Relaxed point defects in HgZn3Te4 (Pmn21)

Each is one defect in a periodic cell, named by the atoms that it adds and removes. Nearby atoms may have rearranged, and its site needn't be the most stable one. Unless it was free, the lattice is the bulk crystal's, which may come from another functional.

One interstitial As atom (AsHg6Te24Zn18, charge -3), loosely relaxed in r2SCAN+rVV10:
49
Lattice="0 7.551 -7.1916 8.721 0 -7.1916 -8.721 -7.551 -7.1916" pbc="T T T"
Te -0.201 1.165 -18.755
Zn -0.016 -1.395 -18.02
Zn 2.187 2.408 -17.938
Te 0.004 -1.54 -15.38
Te 2.39 2.555 -15.292
Te -4.325 -1.167 -15.138
Zn 6.688 5.113 -14.463
Hg 0.049 1.09 -14.396
Zn 4.553 1.245 -14.392
Zn -4.267 1.423 -14.438
Hg 0.138 -6.06 -14.315
Zn -2.157 -2.501 -14.206
As 2.53 -1.261 -12.639
Te 1.009 -3.171 -11.967
Te -4.379 -6.226 -11.853
Te -6.639 -2.596 -11.895
Te -4.3 1.541 -11.859
Te 4.495 1.411 -11.776
Te 2.161 4.944 -11.777
Te 6.626 4.994 -11.836
Te -2.758 -2.37 -11.675
Te 0.001 1.085 -11.542
Zn -6.5 -4.981 -10.923
Zn -2.3 -4.826 -10.932
Hg 4.331 -1.631 -10.919
Zn 2.229 2.41 -10.91
Zn -2.096 2.467 -10.833
Zn 6.577 2.592 -10.816
Zn -0.489 -1.464 -10.7
Hg 4.403 6.276 -10.695
Hg -6.128 -0.292 -9.844
Te -2.132 -4.967 -8.256
Te -6.295 -4.837 -8.284
Te -3.59 -1.07 -8.326
Te 2.339 2.572 -8.267
Te 0.243 -1.385 -8.154
Te 6.488 2.638 -8.182
Te -2.149 2.675 -8.199
Te 0.119 6.32 -8.181
Te 4.514 -1.226 -8.098
Zn -5.791 -2.312 -7.547
Zn 4.422 1.299 -7.294
Zn 2.207 5.026 -7.273
Zn 2.401 -2.525 -7.213
Hg 0.052 1.265 -7.179
Zn -1.882 -2.571 -7.11
Te -1.85 -2.613 -4.519
Te 0.036 1.262 -4.363
Zn 0.139 -1.252 -3.601

One interstitial As atom (AsHg6Te24Zn18, charge -1), loosely relaxed in r2SCAN+rVV10:
49
Lattice="0 7.551 -7.1916 8.721 0 -7.1916 -8.721 -7.551 -7.1916" pbc="T T T"
Te -0.082 1.228 -18.739
Zn 2.016 2.553 -18.03
Zn 0.127 -1.229 -17.936
Te 2.296 2.515 -15.425
Te -0.002 -1.44 -15.338
Te -4.365 -1.277 -15.162
Zn 4.544 1.337 -14.633
Zn -2.205 -2.601 -14.431
Zn -4.364 1.271 -14.418
Hg 0.019 -6.301 -14.344
Zn 2.156 -2.542 -14.322
Hg 0.116 1.18 -14.266
Zn 6.643 4.925 -14.345
Te 4.783 2.42 -12.284
As 3.032 0.542 -12.025
Te -2.178 -2.675 -11.791
Te -6.618 -2.577 -11.786
Te -4.567 1.379 -11.801
Te -4.375 -6.279 -11.725
Te 1.983 -2.594 -11.735
Te 1.944 4.767 -11.686
Te 6.805 5.078 -11.707
Te -0.486 1.157 -11.565
Zn -2.467 2.71 -11.008
Zn -6.471 -5.016 -10.797
Zn -0.132 -1.372 -10.829
Zn 6.846 2.551 -10.774
Hg 4.289 6.079 -10.791
Zn -2.269 -5.078 -10.735
Hg -4.354 -1.248 -10.738
Zn 1.831 2.178 -10.736
Hg 4.295 -0.902 -10.42
Te -2.104 2.621 -8.416
Te -6.429 -4.978 -8.17
Te -0.007 -1.459 -8.181
Te 2.301 2.499 -8.161
Te 6.435 2.486 -8.191
Te 0.029 6.153 -8.163
Te -2.247 -5.022 -8.117
Te -4.368 -1.239 -7.956
Te 4.385 -1.374 -7.717
Zn -2.212 -2.542 -7.2
Hg 0.005 1.186 -7.162
Zn 4.351 1.212 -7.163
Zn 2.178 4.967 -7.227
Zn 2.114 -2.647 -7.128
Te -2.252 -2.374 -4.575
Te 0.153 1.156 -4.36
Zn -0.036 -1.397 -3.599

One interstitial As atom (AsHg6Te24Zn18, charge +1), loosely relaxed in r2SCAN+rVV10:
49
Lattice="0 7.551 -7.1916 8.721 0 -7.1916 -8.721 -7.551 -7.1916" pbc="T T T"
Te 0.033 1.228 -18.609
Zn 0.078 -1.34 -17.98
Zn 2.264 2.527 -17.996
Te 0.092 -1.644 -15.356
Te 2.553 2.638 -15.362
Te -4.307 -1.299 -15.146
Hg -0.855 1.798 -14.851
Zn 2.304 -2.7 -14.384
Zn -2.173 -2.589 -14.38
Zn -4.514 1.171 -14.367
Zn 6.624 4.982 -14.382
Zn 4.597 1.38 -14.35
Hg -0.119 -6.391 -14.227
As 1.096 0.643 -13.937
Te -4.382 -6.222 -11.826
Te 2.181 -2.587 -11.761
Te -2.01 -2.527 -11.782
Te -4.308 1.356 -11.773
Te 6.717 4.96 -11.751
Te -6.548 -2.588 -11.722
Te 4.441 1.371 -11.735
Te 2.15 4.965 -11.72
Te 0.122 1.168 -11.389
Zn -2.21 -5.016 -11.011
Zn -6.511 -5.055 -10.775
Zn -2.142 2.51 -10.838
Zn 6.607 2.521 -10.774
Hg 4.453 6.274 -10.754
Zn 0.103 -1.394 -10.731
Hg -4.283 -1.271 -10.693
Hg 4.467 -1.282 -10.725
Zn 2.305 2.533 -10.743
Te -3.006 -4.612 -8.488
Te -2.07 2.554 -8.198
Te -6.583 -5.124 -8.13
Te 0.054 -1.485 -8.123
Te 2.329 2.544 -8.135
Te 6.443 2.525 -8.149
Te 0.072 6.122 -8.126
Te 4.436 -1.295 -7.938
Te -4.378 -1.121 -7.906
Zn -2.216 -2.396 -7.171
Zn 4.37 1.226 -7.24
Zn 2.232 4.977 -7.154
Zn 2.248 -2.516 -7.131
Hg 0.116 1.163 -7.115
Te -1.992 -2.598 -4.574
Te 0.045 1.205 -4.329
Zn 0.08 -1.309 -3.561

One interstitial As atom (AsHg6Te24Zn18, charge -2, atomic moments summing to 0.6 μB), loosely relaxed in r2SCAN+rVV10:
49
Lattice="0 7.551 -7.1916 8.721 0 -7.1916 -8.721 -7.551 -7.1916" pbc="T T T"
Te -0.145 1.108 -18.685
Zn -0.117 -1.418 -17.954
Zn 2.122 2.384 -17.883
Te 0.159 -1.505 -15.371
Te 2.369 2.478 -15.288
Te -4.27 -1.213 -15.136
Zn -4.273 1.344 -14.513
Hg 0.007 1.112 -14.365
Zn 6.675 5.051 -14.43
Hg 0.113 -6.205 -14.265
Zn -2.04 -2.515 -14.257
Zn 4.506 1.226 -14.348
As 2.508 -1.319 -12.515
Te -4.293 2.171 -12.026
Te 0.925 -3.185 -11.881
Te -6.774 -2.615 -11.863
Te -4.361 -6.209 -11.818
Te 2.136 4.935 -11.801
Te 6.582 4.957 -11.801
Te -2.729 -2.371 -11.731
Te 4.504 1.377 -11.742
Te 0.01 1.123 -11.529
Zn -6.467 -4.996 -10.851
Zn -2.266 -4.841 -10.915
Hg -5.279 -0.333 -10.872
Zn 2.258 2.43 -10.891
Hg 4.291 -1.629 -10.773
Zn -1.992 2.602 -10.819
Zn 6.594 2.559 -10.779
Zn -0.518 -1.399 -10.665
Hg 4.346 6.278 -10.715
Te -2.153 -4.951 -8.253
Te -3.864 -1.085 -8.348
Te -6.346 -4.914 -8.235
Te -2.193 2.626 -8.194
Te 2.342 2.579 -8.235
Te 0.107 6.248 -8.19
Te 0.152 -1.368 -8.126
Te 6.522 2.599 -8.137
Te 4.484 -1.257 -7.998
Zn -5.886 -2.439 -7.395
Zn 4.409 1.301 -7.258
Zn 2.236 5.04 -7.257
Zn 2.317 -2.573 -7.249
Hg 0.046 1.288 -7.157
Zn -2.024 -2.528 -7.149
Te -1.871 -2.482 -4.539
Te 0.07 1.291 -4.35
Zn 0.155 -1.217 -3.619

One interstitial As atom (AsHg6Te24Zn18, atomic moments summing to 0.6 μB), loosely relaxed in r2SCAN+rVV10:
49
Lattice="0 7.551 -7.1916 8.721 0 -7.1916 -8.721 -7.551 -7.1916" pbc="T T T"
Te -0.033 1.227 -18.733
Zn 2.119 2.486 -18.024
Zn 0.127 -1.233 -17.938
Te 2.212 2.528 -15.399
Te 0.003 -1.424 -15.334
Te -4.371 -1.298 -15.152
Zn 4.285 1.218 -14.497
Zn -2.188 -2.583 -14.417
Zn 2.128 -2.606 -14.361
Zn -4.389 1.238 -14.4
Hg 0.019 -6.369 -14.33
Hg -0.033 1.203 -14.289
Zn 6.58 4.911 -14.346
As 3.113 0.408 -12.189
Te 4.635 2.528 -12.099
Te -4.365 -6.203 -11.762
Te 1.989 -2.655 -11.763
Te -6.634 -2.587 -11.811
Te -2.121 -2.629 -11.785
Te -4.428 1.362 -11.773
Te 1.935 4.984 -11.74
Te 6.757 5.126 -11.715
Te -0.218 1.214 -11.495
Zn 2.059 2.444 -10.87
Zn -2.217 -5.051 -10.776
Zn -6.495 -5.015 -10.801
Zn -0.062 -1.358 -10.812
Hg -4.356 -1.289 -10.783
Zn -2.329 2.615 -10.818
Hg 4.293 6.231 -10.771
Zn 6.824 2.643 -10.703
Hg 4.342 -1.068 -10.543
Te -6.452 -5.039 -8.178
Te -0.038 -1.459 -8.174
Te -2.276 2.496 -8.208
Te 2.31 2.475 -8.244
Te -0.011 6.099 -8.16
Te -2.303 -5.032 -8.15
Te 6.461 2.499 -8.14
Te -4.387 -1.33 -7.989
Te 4.37 -1.346 -7.812
Zn 2.167 4.934 -7.26
Zn -2.217 -2.578 -7.178
Zn 2.116 -2.595 -7.181
Hg 0.019 1.189 -7.201
Zn 4.354 1.219 -7.194
Te -2.197 -2.489 -4.547
Te 0.083 1.229 -4.384
Zn -0.093 -1.284 -3.579
